Relaxed surfaces of TiCB31N31 (R3m)

Miller indices refer to the conventional cell with roughly a = 10.3 Å, c = 12.7 Å. A slab's termination, or an adsorbate's site, needn't be the most stable one. Unless it was free, the lattice is the bulk crystal's, which may come from another functional.

A (11-20) slab (62 B, 2 C, 62 N and 2 Ti atoms), relaxed in r2SCAN with the first 64 atoms held:
128
Lattice="7.302 0 0 -0.0482 10.3094 0 0 0 23.7881" pbc="T T F"
N 6.246 0.02 9.751
B 1.848 1.304 9.949
B 5.428 1.321 9.922
B 5.396 9.015 9.925
N 2.749 2.591 9.955
N 6.359 2.595 9.959
B 1.812 3.867 9.978
B 5.45 3.868 9.98
N 2.716 5.154 9.977
N 6.363 5.16 10.011
B 1.802 6.435 9.977
B 5.443 6.45 9.985
N 2.732 7.714 9.959
N 6.359 7.741 9.974
B 1.843 8.982 9.953
N 2.713 10.298 9.959
B 3.653 0.003 11.266
N 4.557 1.291 11.266
C 1.013 1.439 11.266
B 3.636 2.584 11.266
B 7.283 2.617 11.266
N 0.892 3.898 11.266
N 4.542 3.869 11.266
B -0.022 5.153 11.266
B 3.626 5.154 11.266
N 0.889 6.414 11.266
N 4.537 6.448 11.266
B -0.006 7.678 11.266
B 3.628 7.727 11.266
N 1.043 8.818 11.266
N 4.528 9.029 11.266
Ti 7.228 10.272 11.266
N 6.363 5.16 12.522
B 5.443 6.45 12.548
B 1.848 1.304 12.584
B 5.428 1.321 12.611
N 2.749 2.591 12.577
N 6.359 2.595 12.573
B 1.812 3.867 12.554
B 5.45 3.868 12.552
N 2.716 5.154 12.556
B 1.802 6.435 12.555
N 2.732 7.714 12.573
N 6.359 7.741 12.559
B 1.843 8.982 12.58
B 5.396 9.015 12.607
N 2.713 10.298 12.574
N 6.246 0.02 12.782
B 3.638 2.578 13.85
N 4.525 3.855 13.833
B 3.624 5.153 13.841
B 7.265 5.167 13.78
N 0.885 6.447 13.823
N 4.511 6.463 13.829
B 7.289 0.012 13.924
N 0.909 1.292 13.881
N 4.535 1.308 13.875
B -0.01 2.581 13.852
N 0.896 3.867 13.85
B -0.034 7.735 13.852
B 3.614 7.733 13.855
N 0.872 9.021 13.854
N 4.501 9.01 13.871
B 3.6 10.308 13.863
N 6.285 0.003 7.322
N 2.659 0.004 7.419
N 2.644 2.595 7.421
N 6.298 2.591 7.414
N 2.638 5.162 7.44
N 6.309 5.16 7.446
N 2.62 7.728 7.426
N 6.289 7.73 7.425
B 1.993 1.3 7.617
B 5.63 1.301 7.582
B 1.977 3.874 7.641
B 5.642 3.877 7.639
B 1.967 6.441 7.643
B 5.639 6.44 7.642
B 1.962 9.02 7.624
B 5.603 9.015 7.585
B 7.279 0.012 8.529
B 3.648 0 8.611
N 0.861 1.293 8.602
N 4.506 1.312 8.614
B 3.637 2.6 8.615
B 7.284 2.584 8.627
B 3.633 5.157 8.637
B -0.033 7.733 8.632
B 3.622 7.715 8.614
N 0.835 9.024 8.641
N 4.479 9.002 8.615
N 0.865 3.87 8.667
N 4.521 3.881 8.651
B -0.023 5.156 8.66
N 0.856 6.446 8.671
N 4.516 6.441 8.655
N 6.303 5.162 15.032
B 5.468 3.886 15.107
B 5.46 6.437 15.107
N 6.33 7.748 15.141
N 2.721 0.002 15.174
N 6.35 0.006 15.226
B 1.833 1.292 15.198
B 5.467 1.298 15.202
N 2.711 2.588 15.173
N 6.353 2.574 15.159
B 1.787 3.874 15.191
N 2.687 5.152 15.17
B 1.774 6.438 15.203
N 2.69 7.727 15.168
B 1.797 9.022 15.199
B 5.434 9.019 15.195
B 0.182 0.006 16.208
B 3.833 0.002 16.197
B 0.177 2.519 16.181
B 3.832 2.586 16.185
B 3.811 5.158 16.162
B 3.808 7.729 16.185
B 0.127 7.797 16.208
N 0.847 1.267 16.409
N 4.484 1.3 16.415
N 0.858 3.757 16.422
N 4.512 3.889 16.395
N 4.505 6.43 16.392
N 4.451 9.018 16.411
N 0.81 9.063 16.389
C 0.825 6.502 16.512
Ti 7.004 5.134 16.933

A (11-20) slab (62 B, 2 C, 62 N and 2 Ti atoms), relaxed in r2SCAN with the first 48 atoms held:
128
Lattice="7.302 0 0 -0.0482 10.3094 0 0 0 25.1056" pbc="T T F"
N 4.525 3.855 11.234
B 3.624 5.153 11.243
B 7.265 5.167 11.182
N 0.885 6.447 11.224
N 4.511 6.463 11.23
B 7.289 0.012 11.325
N 0.909 1.292 11.282
N 4.535 1.308 11.277
B -0.01 2.581 11.253
B 3.638 2.578 11.251
N 0.896 3.867 11.252
B -0.034 7.735 11.254
B 3.614 7.733 11.256
N 0.872 9.021 11.255
N 4.501 9.01 11.272
B 3.6 10.308 11.264
N 6.222 5.174 12.324
N 2.757 2.56 12.532
N 6.383 2.586 12.547
B 1.867 3.827 12.526
B 5.42 3.86 12.498
N 2.737 5.144 12.532
B 1.824 6.459 12.522
B 5.404 6.476 12.495
N 2.725 7.746 12.528
N 6.335 7.75 12.532
N 6.387 0.005 12.584
B 1.826 1.28 12.55
B 5.467 1.295 12.558
B 1.788 9.022 12.551
B 5.426 9.023 12.553
N 2.692 10.308 12.55
N 0.913 1.259 13.839
N 4.561 1.293 13.839
B 0.018 2.524 13.839
B 3.652 2.572 13.839
N 1.067 3.664 13.839
N 4.552 3.874 13.839
Ti 7.252 5.117 13.839
B 3.629 5.158 13.839
N 4.533 6.446 13.839
C 0.989 6.594 13.839
B 3.612 7.738 13.839
B 7.259 7.772 13.839
N 4.518 9.023 13.839
N 0.868 9.053 13.839
B -0.046 10.308 13.839
B 3.602 10.308 13.839
N 2.742 2.558 7.43
N 2.708 5.128 7.445
N 2.697 7.699 7.454
B 1.951 8.961 7.545
N 2.65 10.255 7.462
B 2.057 1.258 7.6
B 2.034 3.839 7.618
B 2.022 6.408 7.606
N 0.522 8.876 8.021
Ti 6.628 0.08 8.177
B 3.998 2.578 8.248
B 4.01 5.141 8.197
B 3.983 7.713 8.228
N 0.68 3.878 8.316
N 0.674 6.4 8.293
C 0.782 1.318 8.494
B 3.743 10.269 8.519
N 4.667 1.251 8.616
N 4.638 3.858 8.573
N 4.625 6.438 8.561
N 4.612 9.021 8.63
B 0.088 5.145 8.724
B 0.047 7.682 8.664
B 0.097 2.626 8.818
B 5.451 6.447 9.831
N 6.384 2.607 9.95
B 5.449 3.871 9.855
N 6.396 5.157 9.855
N 6.395 7.728 9.896
B 5.413 8.999 9.946
B 1.845 1.306 10.031
B 5.439 1.309 9.97
N 2.679 10.301 10.003
N 2.671 2.58 10.073
N 2.655 5.162 10.085
N 2.632 7.74 10.075
N 6.287 10.307 10.076
B 1.993 3.865 10.217
B 1.968 6.443 10.221
B 1.964 9.015 10.238
B 5.653 1.291 14.853
B 5.568 3.856 14.903
B 5.544 6.49 14.912
B 5.603 9.038 14.856
N 6.323 0.012 15.013
N 6.318 2.587 15.006
N 6.261 7.758 15.023
N 2.802 2.555 15.229
N 2.786 5.141 15.224
N 6.051 5.178 15.227
N 2.769 7.745 15.227
N 2.735 10.306 15.206
B 1.834 1.276 15.264
B 1.877 3.827 15.28
B 1.825 6.46 15.27
B 1.792 9.02 15.262
B 3.759 2.559 16.402
B 3.742 5.146 16.4
B 3.724 7.735 16.4
B 3.714 10.301 16.377
N 0.99 1.288 16.526
N 0.976 3.869 16.521
N 0.952 9.019 16.529
N 0.976 6.441 16.569
N 4.333 1.273 16.836
N 4.287 9.024 16.844
B 0.358 2.572 16.891
N 4.294 3.847 16.884
N 4.277 6.447 16.881
B 0.34 7.729 16.915
B 0.326 10.305 16.895
B 0.385 5.157 16.966
B 5.689 1.277 17.507
B 5.67 3.858 17.542
B 5.655 6.44 17.542
B 5.647 9.019 17.51
N 6.362 2.571 17.656
N 6.354 5.148 17.705
N 6.331 7.73 17.666
N 6.328 10.305 17.657

A (01-12) slab (62 B, 2 C, 62 N and 2 Ti atoms), relaxed in r2SCAN with the first 64 atoms held:
128
Lattice="7.302 0 0 0 10.3436 0 0 0 23.7899" pbc="T T F"
N 2.757 3.865 9.947
B 0.018 5.172 9.911
N 2.757 6.479 9.947
B 3.636 0 9.971
B 7.283 0 10.005
N 2.749 1.311 9.979
N 6.359 1.307 9.982
B 3.638 2.584 9.965
B 7.292 2.586 9.968
N 6.383 3.879 9.973
B 3.652 5.172 9.96
N 6.383 6.464 9.973
B 3.638 7.76 9.965
B 7.292 7.758 9.968
N 2.749 9.033 9.979
N 6.359 9.036 9.982
N 1.067 5.172 11.051
N 4.525 2.567 11.243
B 5.42 3.831 11.248
B 1.867 3.858 11.214
B 1.867 6.485 11.214
B 5.42 6.513 11.248
N 4.525 7.777 11.243
N 0.892 0 11.285
N 4.542 0 11.256
B 1.812 1.288 11.255
B 5.45 1.286 11.256
N 0.896 2.584 11.254
N 4.552 5.172 11.262
N 0.896 7.759 11.254
B 1.812 9.055 11.255
B 5.45 9.058 11.256
B 3.626 0 12.541
B 7.28 0 12.54
N 2.716 1.289 12.541
N 6.363 1.255 12.547
B 3.624 2.575 12.541
N 2.737 3.864 12.531
B 3.629 5.172 12.545
Ti 7.252 5.172 12.505
N 2.737 6.479 12.531
B 3.624 7.769 12.541
N 2.716 9.054 12.541
N 6.363 9.088 12.547
B 7.265 2.514 12.554
N 6.222 3.656 12.562
N 6.222 6.688 12.562
B 7.265 7.829 12.554
N 0.889 0 13.801
N 4.537 0 13.835
B 1.802 1.289 13.822
B 5.443 1.281 13.837
N 0.885 2.557 13.834
B 1.824 3.854 13.846
N 4.533 5.172 13.833
B 1.824 6.489 13.846
N 0.885 7.787 13.834
B 1.802 9.055 13.822
B 5.443 9.062 13.837
N 4.511 2.563 13.85
B 5.404 3.827 13.863
B 5.404 6.516 13.863
N 4.511 7.781 13.85
C 0.989 5.172 13.981
Ti 0.287 0 6.968
N 2.797 1.288 7.38
N 6.435 1.412 7.386
N 2.81 3.878 7.403
N 6.436 3.914 7.432
N 6.436 6.43 7.432
N 2.81 6.466 7.403
N 6.435 8.932 7.386
N 2.797 9.056 7.38
B 3.466 0 7.633
B 3.463 2.585 7.619
B 7.108 2.66 7.646
B 3.465 5.172 7.622
B 7.113 5.172 7.625
B 7.108 7.684 7.646
B 3.463 7.759 7.619
N 4.598 0 8.625
B 5.492 1.296 8.635
N 4.574 2.58 8.646
B 1.826 3.883 8.62
B 5.451 3.882 8.636
N 0.947 5.172 8.598
B 1.826 6.461 8.62
B 5.451 6.462 8.636
N 4.574 7.764 8.646
B 5.492 9.047 8.635
B 1.811 1.305 8.679
N 0.935 2.618 8.654
N 4.574 5.172 8.655
N 0.935 7.725 8.654
B 1.811 9.039 8.679
C 0.938 0 8.751
N 6.382 1.288 15.143
N 6.382 9.055 15.143
B 3.611 0 15.177
B 7.268 0 15.155
N 2.727 1.284 15.153
B 3.611 2.567 15.196
B 7.266 2.58 15.177
N 2.757 3.857 15.182
N 6.37 3.865 15.174
B 3.617 5.172 15.196
B 7.263 5.172 15.219
N 2.757 6.487 15.182
N 6.37 6.478 15.174
B 3.611 7.776 15.196
B 7.266 7.764 15.177
N 2.727 9.06 15.153
B 1.602 1.289 16.164
B 5.267 1.287 16.172
B 1.619 3.879 16.194
B 5.255 3.869 16.19
B 1.619 6.464 16.194
B 5.255 6.475 16.19
B 1.602 9.054 16.164
B 5.267 9.056 16.172
N 0.938 0 16.362
N 4.603 0 16.372
N 0.949 2.582 16.372
N 4.605 2.571 16.392
N 4.605 5.172 16.389
N 0.949 7.762 16.372
N 4.605 7.773 16.392
N 0.971 5.172 16.455
